Relaxed surfaces of CsLa5Ni12Ge12 (P2/c)

Miller indices refer to the conventional cell with roughly a = 31.7 Å, b = 4.2 Å, c = 8.3 Å, beta = 91.5°. A slab's termination, or an adsorbate's site, needn't be the most stable one. Unless it was free, the lattice is the bulk crystal's, which may come from another functional.

A (210) slab (6 Cs, 72 Ge, 30 La and 72 Ni atoms), relaxed in r2SCAN with the first 64 atoms held:
180
Lattice="8.354 0 0 -0.9804 32.7301 0 0 0 28.5937" pbc="T T F"
Ni 3.694 6.516 12.255
Ni 3.68 21.89 12.274
Cs 3.197 30.568 12.264
Cs 7.374 30.568 12.264
Ni 7.871 6.446 12.519
Ge 3.723 15.54 12.54
Ge 1.628 7.607 12.594
Ge -0.454 15.5 12.69
La 1.433 24.246 12.737
Ni 5.892 1.284 12.758
Ge 5.805 7.561 12.767
Ni 1.65 16.635 12.782
La 5.61 24.235 12.778
Ni 5.827 16.57 13.024
Ge 3.774 2.194 13.108
Ni 7.39 26.776 13.055
Ge 1.706 10.216 13.286
Ge 5.238 27.652 13.26
Ni 1.715 1.074 13.548
Ge 5.883 10.169 13.462
La -0.561 18.987 13.531
La 3.616 18.984 13.542
Ni 7.988 11.308 13.556
Ge 7.951 2.037 13.696
Ni 3.811 11.251 13.77
Ni 3.213 26.588 13.759
Ge 3.884 4.916 14.036
Ge 1.061 27.451 14.016
Ni 1.383 21.401 14.054
Ge 8.061 4.861 14.243
Ni 1.814 5.986 14.307
La 1.598 13.664 14.291
La 5.775 13.661 14.303
Ni 5.56 21.339 14.287
Ge 7.667 22.464 14.351
Ni 5.991 5.924 14.539
Ge 3.49 22.409 14.558
Ge 5.332 32.604 14.577
Ni 4.161 0.736 14.834
Ni 3.562 16.074 14.823
Ge -0.577 25.288 14.897
Ni 7.739 16.017 15.038
Ni 5.658 26.251 15.046
La 3.758 8.341 15.052
La 7.935 8.338 15.063
Ge 1.491 17.156 15.132
Ge 5.668 17.109 15.308
Ge 1.155 32.403 15.333
Ni -0.016 0.549 15.539
Ge 3.6 25.131 15.486
Ni 1.546 10.755 15.57
La 1.764 3.09 15.815
Ni 5.723 10.69 15.812
Ge 1.568 19.764 15.827
Ni 1.481 26.041 15.835
La 5.941 3.079 15.857
Ge 7.828 11.825 15.904
Ge 5.745 19.718 16
Ge 3.651 11.785 16.054
Ni -0.497 20.879 16.075
Ni 3.694 5.435 16.32
Ni 3.68 20.809 16.339
Cs 3.197 29.487 16.329
Cs 7.374 29.487 16.329
Cs 2.81 31.834 8.112
Ge 3.662 16.811 8.503
Ge 1.646 8.719 8.587
Ge 5.852 8.709 8.643
Ge 7.802 16.836 8.564
Ni 7.928 7.75 8.838
Ni 3.755 7.79 8.767
La 1.606 25.416 8.928
La 5.613 25.369 8.883
Ni 5.79 2.726 9.039
Ge 5.252 28.533 9.02
Ge 3.631 3.469 9.086
Ni 1.559 17.564 9.075
Ni 5.722 17.567 9.171
Ni 7.391 27.72 9.17
Ge 1.638 11.384 9.255
Ge 5.811 11.402 9.308
Ge 8.008 3.013 9.426
La -0.566 20.11 9.535
La 3.657 20.078 9.553
Ge 1.154 28.428 9.606
Ni 1.779 2.314 9.709
Ni 7.901 12.221 9.848
Ni 3.298 27.705 9.774
Ni 3.715 12.178 9.923
Ge 3.762 5.874 10.009
La 5.755 14.737 10.092
La 1.579 14.768 10.067
Ge -0.562 23.489 10.086
Ge 7.964 5.92 10.199
Ge 3.609 23.367 10.151
Ni 1.698 7.055 10.276
Ni 1.505 22.45 10.309
Ni 5.832 7.036 10.391
Ni 5.727 22.466 10.445
Ge 6.292 1.025 10.459
Ni 4.116 1.86 10.762
Ni 3.585 17.194 10.819
La 3.756 9.482 10.933
La 7.907 9.496 10.945
Ni 7.792 17.136 10.933
Ge -0.544 26.246 10.885
Ni 5.67 27.263 10.972
Ge 1.514 18.304 11.209
Ge 2.143 0.741 11.301
Ge 5.695 18.215 11.335
Ni -0.045 1.582 11.462
Ge 3.605 26.241 11.468
Ni 1.579 11.921 11.56
La 1.685 4.148 11.743
La 5.921 4.145 11.7
Ni 5.793 11.849 11.688
Ni 1.47 27.143 11.695
Ge 1.581 20.772 11.834
Ge 7.858 13.019 11.979
Ge 5.749 20.766 11.974
Ni -0.501 21.941 11.966
Ge 3.687 12.925 12.071
Ge 3.686 14.399 16.523
Ni 7.873 5.383 16.629
Ge 1.624 6.558 16.62
Ge 7.87 14.306 16.614
Ge 5.792 6.553 16.76
La 5.692 23.174 16.847
Ni 5.899 0.181 16.902
Ni 1.581 15.476 16.905
La 1.451 23.186 16.901
Ni 5.795 15.404 17.034
Ge 3.764 1.091 17.121
Ni 7.42 25.745 17.134
Ge 1.678 9.109 17.258
Ge 5.229 26.58 17.294
Ge 5.859 9.021 17.384
Ni 1.701 0.068 17.62
La -0.533 17.828 17.648
Ge 7.915 1.075 17.712
Ni 7.935 10.189 17.661
La 3.617 17.842 17.661
Ni 3.788 10.131 17.775
Ni 3.259 25.463 17.828
Ge 1.094 26.316 18.131
Ni 1.641 4.857 18.15
Ni 1.541 20.289 18.203
Ni 5.864 4.873 18.283
Ni 5.676 20.268 18.318
Ge 3.76 3.958 18.446
Ge -0.591 21.402 18.396
Ge 7.929 3.834 18.511
La 1.618 12.588 18.502
La 5.795 12.557 18.526
Ge 3.614 21.451 18.584
Ni 3.659 15.146 18.671
Ni 7.827 15.103 18.746
Ni 3.084 32.354 18.812
Ni 5.59 25.005 18.884
La 3.715 7.247 19.041
Ge 5.22 31.611 18.991
La 7.94 7.214 19.059
Ge -0.637 24.306 19.169
Ge 1.563 15.922 19.286
Ge 5.736 15.94 19.339
Ni 1.651 9.758 19.422
Ni 7.34 32.299 19.404
Ni 5.814 9.76 19.518
Ge 3.731 23.853 19.498
Ni 1.577 24.617 19.559
Ge 1.129 31.53 19.573
La 5.76 1.901 19.663
La 1.753 1.961 19.707
Ni 3.619 19.534 19.826
Ni -0.554 19.573 19.757
Ge 7.926 10.488 20.03
Ge 1.522 18.616 19.951
Ge 5.727 18.604 20.006
Ge 3.711 10.513 20.091
Cs 6.972 28.162 20.493

A (102) slab (6 Cs, 72 Ge, 30 La and 72 Ni atoms), relaxed in r2SCAN with the first 60 atoms held:
180
Lattice="4.2061 0 0 0 64.0966 0 0 0 28.3719" pbc="T T F"
Ni 0.408 29.585 12.313
Ni 3.798 61.633 12.313
Ni 2.214 14.578 12.399
Ge 0.078 15.693 12.379
Ni 1.992 46.627 12.399
Ge 4.129 47.742 12.379
Ge 2.494 30.535 12.583
Ge 1.712 62.583 12.583
La 2.082 27.094 12.768
La 2.124 59.142 12.768
La 4.2 12.137 12.851
La 0.006 44.185 12.851
Ge 2.014 23.581 13.203
Ni 4.086 24.722 13.205
Ge 2.193 55.63 13.203
Ni 0.12 56.771 13.205
Ge 4.099 8.592 13.301
Ni 1.966 9.697 13.313
Ge 0.107 40.64 13.301
Ni 2.24 41.745 13.313
Ni 1.738 4.763 13.645
Ni 2.468 36.812 13.645
Ni 4.081 19.811 13.735
Ge 2.012 20.93 13.714
Ni 0.125 51.859 13.735
Ge 2.194 52.978 13.714
Ge 3.902 5.778 13.871
Ge 0.304 37.826 13.871
Cs 0 1.344 14.186
La 2.097 17.369 14.186
Cs 0 33.393 14.186
La 2.11 49.417 14.186
Ge 3.902 28.959 14.5
Ge 0.304 61.008 14.5
Ni 4.081 14.926 14.637
Ni 0.125 46.975 14.637
Ge 2.012 13.807 14.658
Ni 1.738 29.974 14.727
Ge 2.194 45.855 14.658
Ni 2.468 62.022 14.727
Ni 1.966 25.04 15.059
Ge 4.099 26.145 15.071
Ni 2.24 57.088 15.059
Ge 0.107 58.193 15.071
Ni 4.086 10.015 15.167
Ge 2.014 11.156 15.168
Ni 0.12 42.063 15.167
Ge 2.193 43.204 15.168
La 4.2 22.6 15.521
La 0.006 54.649 15.521
La 2.082 7.643 15.604
La 2.124 39.691 15.604
Ge 2.494 4.202 15.788
Ge 1.712 36.25 15.788
Ge 0.078 19.044 15.992
Ni 2.214 20.159 15.973
Ge 4.129 51.092 15.992
Ni 1.992 52.207 15.973
Ni 0.408 5.152 16.059
Ni 3.798 37.201 16.059
Ge 4.205 14.867 8.168
Ge 0.001 46.915 8.168
Ge 1.422 29.38 8.308
Ge 2.784 61.428 8.308
La 2.151 26.269 8.543
Ni 3.525 28.589 8.452
La 2.055 58.318 8.543
Ni 0.681 60.638 8.452
Ni 2.102 14.047 8.623
Ni 2.104 46.096 8.623
La 0.009 11.476 8.748
La 4.197 43.524 8.748
Ge 2.171 22.994 9.016
Ge 2.035 55.042 9.016
Ge 4.202 8.106 9.071
Ge 0.004 40.155 9.071
Ni 2.105 9.106 9.33
Ni 0.08 24.003 9.284
Ni 2.101 41.155 9.33
Ni 4.126 56.051 9.284
Ge 4.205 5.405 9.441
Ge 0.002 37.454 9.441
Ge 2.136 20.199 9.463
Ge 2.07 52.247 9.463
Cs 0.043 0.601 9.788
Cs 4.163 32.649 9.788
Ni 2.103 4.637 9.943
La 2.106 16.736 9.891
Ni 2.103 36.685 9.943
La 2.1 48.784 9.891
Ni 0.034 19.355 9.971
Ni 4.172 51.404 9.971
Ni 4.203 14.25 10.46
Ge 0.188 28.164 10.503
Ni 0.003 46.298 10.46
Ge 4.018 60.213 10.503
Ni 2.306 29.235 10.593
Ni 1.9 61.283 10.593
Ge 2.101 13.081 10.652
Ge 2.105 45.13 10.652
Ni 2.208 24.394 10.932
Ni 1.998 56.443 10.932
Ni 0.052 9.426 11.037
Ge 0.082 25.546 10.991
Ni 4.154 41.474 11.037
Ge 4.124 57.594 10.991
Ge 2.14 10.548 11.096
Ge 2.066 42.596 11.096
La 0.006 21.913 11.311
La 4.2 53.962 11.311
La 2.064 7.02 11.38
La 2.143 39.068 11.38
Ni 4.135 4.535 11.711
Ni 2.115 19.451 11.743
Ni 0.071 36.583 11.711
Ni 2.091 51.5 11.743
Ge 2.032 3.435 11.838
Ge 2.174 35.483 11.838
Ge 0.008 18.288 11.981
Ge 4.198 50.337 11.981
Ge 0.008 16.449 16.39
Ge 4.198 48.497 16.39
Ge 2.032 31.302 16.534
Ge 2.174 63.35 16.534
Ni 2.115 15.286 16.629
Ni 2.091 47.334 16.629
Ni 4.135 30.203 16.661
Ni 0.071 62.251 16.661
La 2.064 27.717 16.992
La 2.143 59.765 16.992
La 0.006 12.824 17.061
La 4.2 44.872 17.061
Ge 2.14 24.19 17.276
Ni 0.052 25.311 17.335
Ge 2.066 56.238 17.276
Ni 4.154 57.36 17.335
Ge 0.082 9.191 17.381
Ni 2.208 10.343 17.44
Ge 4.124 41.239 17.381
Ni 1.998 42.391 17.44
Ge 2.101 21.656 17.72
Ge 2.105 53.704 17.72
Ni 2.306 5.502 17.779
Ni 1.9 37.55 17.779
Ge 0.188 6.573 17.869
Ni 4.203 20.487 17.912
Ge 4.018 38.621 17.869
Ni 0.003 52.535 17.912
Ni 0.034 15.382 18.401
Ni 2.103 30.101 18.429
Ni 4.172 47.43 18.401
Ni 2.103 62.149 18.429
La 2.106 18.001 18.481
La 2.1 50.049 18.481
Cs 4.163 2.088 18.584
Cs 0.043 34.136 18.584
Ge 2.136 14.538 18.909
Ge 4.205 29.332 18.931
Ge 2.07 46.587 18.909
Ge 0.002 61.38 18.931
Ni 2.105 25.631 19.042
Ni 2.101 57.679 19.042
Ni 0.08 10.734 19.088
Ni 4.126 42.782 19.088
Ge 4.202 26.631 19.301
Ge 0.004 58.679 19.301
Ge 2.171 11.743 19.356
Ge 2.035 43.791 19.356
La 0.009 23.261 19.624
La 4.197 55.309 19.624
Ni 2.102 20.69 19.749
Ni 2.104 52.738 19.749
La 2.151 8.468 19.829
La 2.055 40.516 19.829
Ni 3.525 6.148 19.919
Ni 0.681 38.196 19.919
Ge 1.422 5.357 20.064
Ge 2.784 37.405 20.064
Ge 4.205 19.87 20.204
Ge 0.001 51.918 20.204

A (310) slab (6 Cs, 72 Ge, 30 La and 72 Ni atoms), relaxed in r2SCAN with the first 62 atoms held:
180
Lattice="8.354 0 0 -0.9804 34.0547 0 0 0 28.0391" pbc="T T F"
Ge 6.971 31.819 12.036
Ge -0.577 22.264 12.097
Ge 1.568 16.669 12.36
Ni 5.658 23.203 12.359
Ge 3.723 11.308 12.499
Ge 5.745 16.602 12.527
Ge 1.706 5.933 12.604
Ge 7.9 11.251 12.643
Ge 3.884 0.582 12.717
Ni -0.497 17.746 12.739
Ge 3.6 22.038 12.662
Ge 5.332 29.566 12.652
Ge 5.883 5.866 12.774
Ge 8.061 0.503 12.915
Ni 1.65 12.367 12.87
Ni 7.988 6.985 13.003
Ni 3.68 17.645 12.993
Ni 3.181 30.392 13.01
Ni 1.814 1.612 13.113
Ni 5.827 12.274 13.102
Ni 1.481 22.9 13.118
Ni 3.811 6.903 13.209
Ni 5.991 1.523 13.337
Ge 1.155 29.276 13.379
La 1.433 19.929 13.734
Ni 7.358 30.121 13.687
La 5.61 19.913 13.774
La 3.616 14.608 13.905
La 7.793 14.613 13.895
La 1.598 9.237 14.014
La 5.775 9.232 14.026
Cs 3.197 26.262 14.02
Cs 7.374 26.262 14.02
La 3.758 3.861 14.134
La 7.935 3.857 14.145
La 0.784 32.611 14.265
La 4.961 32.596 14.305
Ni 7.39 22.403 14.352
Ni 1.383 16.947 14.702
Ge 5.238 23.248 14.66
Ni 3.562 11.567 14.83
Ni 1.546 6.196 14.937
Ni 5.56 16.857 14.926
Ni 4.912 29.624 14.921
Ni 3.694 0.825 15.046
Ni 7.739 11.484 15.037
Ni 3.213 22.133 15.029
Ge 7.667 17.967 15.124
Ni 5.723 6.103 15.169
Ni 7.871 0.723 15.3
Ge 1.491 12.604 15.265
Ge 3.49 17.888 15.322
Ge 7.828 7.219 15.396
Ge 5.668 12.536 15.435
Ge 1.061 22.958 15.387
Ge 2.794 30.486 15.377
Ge 1.628 1.867 15.512
Ge 3.651 7.161 15.54
Ge 5.805 1.801 15.679
Ni 0.735 29.322 15.68
Ge 6.971 30.26 15.942
Ge -0.577 20.705 16.003
Ge -0.445 23.567 8.195
Ge 1.498 18.169 8.537
Ni 5.748 24.127 8.546
Ge 5.644 18.241 8.596
Ge 3.647 12.869 8.658
Ge 7.795 12.876 8.716
Ge 1.621 7.532 8.782
Ge 5.786 7.523 8.836
Ge 3.535 23.628 8.775
Ge 5.381 31.314 8.772
Ge 3.787 2.212 8.887
Ge 7.946 2.256 8.943
Ni 7.753 18.959 9.189
Ni 1.543 13.584 9.319
Ni 3.555 18.952 9.284
Ni 1.407 24.137 9.307
Ge 1.103 31.118 9.342
Ni 3.242 31.846 9.326
Ni 5.713 13.569 9.403
Ni 3.697 8.214 9.511
Ni 7.879 8.25 9.454
Ni 1.694 2.93 9.553
Ni 5.853 2.906 9.634
La 1.5 21.382 9.63
La 5.644 21.447 9.638
La 7.751 16.145 9.837
Cs 7.391 27.818 9.774
Cs 3.173 27.895 9.756
La 3.61 16.123 9.854
Ni 7.309 31.514 9.853
La 5.739 10.748 9.963
La 1.577 10.787 9.96
La 3.745 5.414 10.091
La 7.895 5.424 10.086
La 1.677 0.131 10.202
La 5.931 0.136 10.242
Ni 7.413 23.9 10.436
Ge 5.249 24.786 10.702
Ni 1.415 18.524 10.858
Ni 3.584 13.144 10.991
Ni 5.634 18.459 10.969
Ni 1.567 7.784 11.11
Ni 7.794 13.073 11.086
Ni 4.917 31.224 11.063
Ni 3.725 2.44 11.219
Ni 5.784 7.694 11.22
Ni 3.212 23.719 11.166
Ni 7.942 2.339 11.345
Ge 7.703 19.615 11.367
Ge 1.512 14.219 11.498
Ge 3.53 19.476 11.496
Ge 1.047 24.523 11.505
Ge 7.848 8.849 11.644
Ge 5.693 14.105 11.607
Ge 2.785 32.128 11.571
Ge 3.682 8.744 11.717
Ni 0.751 30.891 11.722
Ge 1.653 3.489 11.754
Ge 5.84 3.381 11.858
Ge 1.533 15.089 16.181
Ge 3.692 9.725 16.323
Ge 5.721 14.98 16.285
Ni 5.642 21.633 16.317
Ge 1.681 4.365 16.432
Ge 7.88 9.621 16.395
Ge 5.862 4.25 16.541
Ge 3.609 20.396 16.468
Ge 5.346 28.001 16.534
Ge 2.864 33.049 16.543
Ni 7.786 16.131 16.694
Ge 7.044 32.909 16.672
Ni 1.589 10.775 16.819
Ni 3.649 16.03 16.82
Ni 5.806 10.685 16.929
Ni 3.181 28.805 16.873
Ni 3.789 5.326 17.048
Ni 7.933 5.396 16.953
Ni 1.477 21.3 16.976
Ni 1.74 0.011 17.07
Ni 4.979 34.001 17.181
Ge 1.145 27.739 17.337
Ni 7.334 28.624 17.603
La 1.442 18.333 17.797
La 5.696 18.338 17.837
La 3.629 13.056 17.948
La 7.833 13.046 17.953
La 1.635 7.722 18.076
La 5.796 7.683 18.079
La 3.764 2.346 18.185
La 7.977 2.324 18.202
Ni 7.438 21.01 18.186
Cs 3.22 24.629 18.283
Cs 7.356 24.706 18.265
Ni 1.521 15.564 18.406
La 0.749 31.077 18.401
La 4.893 31.142 18.409
Ni 3.677 10.255 18.528
Ni 5.68 15.54 18.486
Ni 1.661 4.901 18.636
Ni 7.849 10.22 18.585
Ni 5.831 4.885 18.72
Ni 3.151 20.678 18.713
Ge 5.291 21.406 18.697
Ni 4.986 28.387 18.732
Ni 2.838 33.573 18.755
Ni 6.994 33.565 18.85
Ge 7.781 16.214 19.096
Ge 1.588 10.946 19.203
Ge 3.586 16.258 19.152
Ge 7.933 5.593 19.323
Ge 5.753 10.937 19.257
Ge 1.012 21.21 19.267
Ge 2.858 28.896 19.264
Ge 1.73 0.228 19.443
Ge 3.727 5.6 19.381
Ge 5.876 0.301 19.503
Ni 0.646 28.397 19.493
Ge 6.838 28.958 19.844

A (101) slab (4 Cs, 48 Ge, 20 La and 48 Ni atoms), relaxed in r2SCAN with the first 73 atoms held:
120
Lattice="4.2061 0 0 0 32.9792 0 0 0 34.6786" pbc="T T F"
Ge 2.494 5.4 12.563
Ni 0.125 21.812 12.58
Ni 0.408 6.377 12.713
La 0.006 14.088 12.663
Ge 0.107 28.264 13.114
Ni 2.24 27.166 13.24
La 2.11 19.445 13.333
Ni 2.24 11.725 13.426
Ge 0.107 10.627 13.552
La 0.006 24.803 14.003
Ni 0.408 32.514 13.954
Ge 2.494 0.511 14.103
Ni 0.125 17.079 14.086
Ge 2.194 15.971 14.246
Ni 2.468 6.871 14.372
Ge 0.304 7.906 14.47
La 2.082 30.099 14.717
Ni 1.992 22.437 14.758
Ge 4.129 21.333 14.916
Ge 2.193 13.404 15.085
Ni 0.12 12.272 15.225
Cs 0 3.547 15.336
Ni 4.086 27.801 15.447
Ge 2.014 26.669 15.588
Ge 0.078 18.74 15.756
Ni 2.214 17.636 15.915
La 2.124 9.973 15.956
Ge 3.902 32.167 16.202
Ni 1.738 0.222 16.301
Ge 2.012 24.102 16.426
Ge 1.712 6.582 16.569
Ni 4.081 22.994 16.587
Ni 3.798 7.559 16.719
La 4.2 15.27 16.669
Ge 4.099 29.446 17.12
Ni 1.966 28.348 17.246
La 2.097 20.627 17.339
Ni 1.966 12.907 17.433
Ge 4.099 11.809 17.559
Ni 3.798 0.717 17.96
La 4.2 25.985 18.01
Ge 1.712 1.694 18.11
Ni 4.081 18.261 18.092
Ge 2.012 17.153 18.252
Ni 1.738 8.054 18.378
Ge 3.902 9.088 18.476
La 2.124 31.282 18.723
Ni 2.214 23.619 18.764
Ge 0.078 22.515 18.922
Ge 2.014 14.586 19.091
Ni 4.086 13.454 19.232
Cs 0 4.729 19.342
Ni 0.12 28.983 19.453
Ge 2.193 27.851 19.594
Ge 4.129 19.922 19.763
Ni 1.992 18.818 19.921
La 2.082 11.155 19.962
Ge 0.304 0.37 20.209
Ni 2.468 1.404 20.307
Ge 2.194 25.284 20.432
Ge 2.494 7.764 20.575
Ni 0.125 24.176 20.593
Ni 0.408 8.741 20.725
La 0.006 16.452 20.675
Ge 0.107 30.628 21.126
La 2.11 21.81 21.346
Ni 2.24 29.53 21.252
Ni 2.24 14.089 21.439
Ge 0.107 12.991 21.565
Ni 0.408 1.899 21.966
La 0.006 27.167 22.016
Ge 2.494 2.876 22.116
Ni 0.125 19.443 22.098
Ge 3.988 29.63 8.207
Ge 2.086 21.521 8.314
Ni 1.861 30.527 8.527
Ni 4.187 20.792 8.892
Ge 4.096 26.978 8.96
La 2.098 18.221 9.38
Ni 1.991 26.177 9.562
La 4.201 23.621 9.801
Ni 3.889 31.239 9.936
Ge 1.793 32.202 10.09
Ge 2.056 14.883 10.176
Ni 4.153 15.891 10.292
La 2.068 28.829 10.63
Ni 2.096 21.198 10.654
Ge 2.051 12.121 10.976
Ge 4.203 20.087 11.031
Cs 0.149 2.347 11.17
Ni 4.178 26.53 11.34
Ni 4.148 11.299 11.432
Ge 2.087 25.405 11.699
Ge 4.151 17.615 11.798
Ni 2.027 16.493 11.901
La 2.184 8.724 11.984
Ge 0.338 30.983 12.196
Ni 2.499 32.007 12.323
Ge 2.193 22.882 12.355
Ge 2.194 18.301 22.206
Ni 2.498 9.261 22.353
Ge 0.336 10.288 22.482
Ni 2.119 24.469 22.519
La 2.199 32.56 22.706
Ge 2.098 15.844 22.971
Ge 0.015 23.704 23.033
Ni 4.189 14.726 23.313
Ni 4.117 30.026 23.254
Cs 0.153 5.948 23.507
Ni 2.16 19.989 23.739
Ge 2.016 29.271 23.667
Ge 0.049 21.002 23.852
La 2.051 12.48 24.068
Ge 1.785 9.096 24.586
Ni 3.88 10.059 24.744
La 0.014 17.67 24.653
Ni 1.968 15.196 25.134
Ge 4.076 14.383 25.717
Ni 1.847 10.775 26.149
Ge 3.972 11.67 26.475

A (101) slab (6 Cs, 72 Ge, 30 La and 72 Ni atoms), relaxed in r2SCAN with the first 73 atoms held:
180
Lattice="4.2061 0 0 0 32.9792 0 0 0 42.691" pbc="T T F"
Ge 1.712 6.582 16.569
Ni 4.081 22.994 16.587
Ni 3.798 7.559 16.719
La 4.2 15.27 16.669
Ge 4.099 29.446 17.12
Ni 1.966 28.348 17.246
La 2.097 20.627 17.339
Ni 1.966 12.907 17.433
Ge 4.099 11.809 17.559
Ni 3.798 0.717 17.96
La 4.2 25.985 18.01
Ge 1.712 1.694 18.11
Ni 4.081 18.261 18.092
Ge 2.012 17.153 18.252
Ni 1.738 8.054 18.378
Ge 3.902 9.088 18.476
La 2.124 31.282 18.723
Ni 2.214 23.619 18.764
Ge 0.078 22.515 18.922
Ge 2.014 14.586 19.091
Ni 4.086 13.454 19.232
Cs 0 4.729 19.342
Ni 0.12 28.983 19.453
Ge 2.193 27.851 19.594
Ge 4.129 19.922 19.763
Ni 1.992 18.818 19.921
La 2.082 11.155 19.962
Ge 0.304 0.37 20.209
Ni 2.468 1.404 20.307
Ge 2.194 25.284 20.432
Ge 2.494 7.764 20.575
Ni 0.125 24.176 20.593
Ni 0.408 8.741 20.725
La 0.006 16.452 20.675
Ge 0.107 30.628 21.126
La 2.11 21.81 21.346
Ni 2.24 29.53 21.252
Ni 2.24 14.089 21.439
Ge 0.107 12.991 21.565
Ni 0.408 1.899 21.966
La 0.006 27.167 22.016
Ge 2.494 2.876 22.116
Ni 0.125 19.443 22.098
Ge 2.194 18.335 22.259
Ni 2.468 9.236 22.384
Ge 0.304 10.27 22.482
La 2.082 32.464 22.729
Ni 1.992 24.801 22.77
Ge 4.129 23.698 22.928
Ge 2.193 15.768 23.097
Ni 0.12 14.636 23.238
Cs 0 5.911 23.349
Ni 4.086 30.166 23.459
Ge 2.014 29.033 23.6
Ge 0.078 21.104 23.769
Ni 2.214 20 23.927
La 2.124 12.338 23.968
Ge 3.902 1.552 24.215
Ni 1.738 2.587 24.313
Ge 2.012 26.466 24.439
Ge 1.712 8.947 24.581
Ni 4.081 25.359 24.599
Ni 3.798 9.924 24.731
La 4.2 17.634 24.681
Ge 4.099 31.81 25.133
Ni 1.966 30.712 25.258
Ni 1.966 15.272 25.445
La 2.097 22.992 25.352
Ge 4.099 14.174 25.571
Ni 3.798 3.081 25.972
La 4.2 28.349 26.022
Ge 1.712 4.058 26.122
Ni 4.081 20.625 26.105
Ge 4.005 29.649 8.199
Ge 2.067 21.532 8.355
Ni 1.879 30.543 8.527
Ge 4.1 26.977 8.926
Ni 4.168 20.781 8.954
La 2.089 18.272 9.4
Ni 1.991 26.186 9.563
La 4.192 23.621 9.811
Ni 3.913 31.261 9.927
Ge 2.079 14.943 10.101
Ge 1.818 32.227 10.081
Ni 4.177 15.95 10.258
La 2.091 28.824 10.613
Ni 2.067 21.185 10.683
Ge 2.084 12.123 10.928
Ge 4.181 20.117 11.117
Cs 0.109 2.367 11.156
Ni 4.125 26.482 11.269
Ni 4.184 11.309 11.557
Ge 2.044 25.443 11.729
Ge 4.156 17.622 11.838
La 2.069 8.912 11.924
Ni 2.036 16.501 11.879
Ge 0.39 31.01 12.173
Ge 2.388 5.71 12.329
Ge 2.161 22.901 12.317
Ni 2.55 32.02 12.31
La 0.015 14.089 12.518
Ni 0.277 6.537 12.714
Ni 0.084 21.86 12.681
Ge 0.185 28.153 13.041
Ni 2.052 11.685 13.271
Ni 2.347 27.137 13.345
La 2.106 19.43 13.416
Ge 4.17 10.593 13.73
La 4.2 24.746 14.03
Ni 0.466 32.522 13.957
Ge 2.551 0.518 14.097
Ni 0.105 17.052 14.139
Ge 2.186 15.938 14.225
Ni 2.387 6.973 14.313
Ge 0.236 7.978 14.483
Ni 2.087 22.42 14.677
La 2.119 30.077 14.661
Ge 2.24 13.372 15.021
Ge 4.197 21.323 14.968
Cs 4.16 3.632 15.248
Ni 0.194 12.31 15.285
Ni 4.119 27.795 15.405
Ge 2.036 26.66 15.621
Ge 0.077 18.719 15.785
Ni 2.214 17.604 15.914
La 2.084 9.971 16.009
Ge 3.924 32.171 16.196
Ni 1.763 0.231 16.29
Ge 2.015 24.074 16.416
Ge 2.01 19.534 26.234
Ni 1.763 10.405 26.407
Ge 3.922 11.439 26.501
La 2.077 0.673 26.659
Ni 2.22 25.961 26.752
Ge 2.039 16.949 27.046
Ge 0.079 24.908 26.998
Ni 4.126 15.816 27.293
Cs 4.161 7.025 27.443
Ni 0.153 31.294 27.411
Ge 2.209 30.226 27.672
Ge 4.168 22.32 27.778
Ni 2.055 21.208 27.879
La 2.109 13.529 28.014
Ge 0.233 2.679 28.208
Ge 2.1 27.689 28.331
Ni 2.384 3.688 28.375
Ge 2.538 10.129 28.613
La 4.181 18.832 28.596
Ni 4.194 26.588 28.746
Ni 0.453 11.105 28.751
Ge 4.179 0.06 28.935
Ni 2.331 16.434 29.303
Ni 2.065 31.929 29.353
La 2.093 24.165 29.526
Ge 0.166 15.42 29.653
Ni 0.264 4.138 29.965
Ni 0.013 21.75 30.11
Ge 2.103 20.626 30.179
La 0.018 29.492 30.195
Ge 2.374 4.974 30.346
Ni 2.533 11.624 30.391
Ge 0.371 12.644 30.518
Ni 2.088 26.885 30.471
La 2.095 1.771 30.728
Ge 2.017 18.145 30.884
Ge 4.192 26.121 31.086
Ni 4.2 32.331 31.091
Ni 4.097 17.13 31.376
Cs 0.123 8.301 31.538
Ge 2.095 31.551 31.684
Ni 2.096 22.266 31.774
Ge 4.197 23.273 31.911
La 2.069 14.844 32.092
Ge 1.798 11.449 32.619
La 4.172 19.96 32.644
Ni 3.893 12.415 32.772
Ni 1.966 17.549 33.09
Ge 4.077 16.744 33.738
Ni 1.857 13.137 34.174
Ge 3.982 14.032 34.505
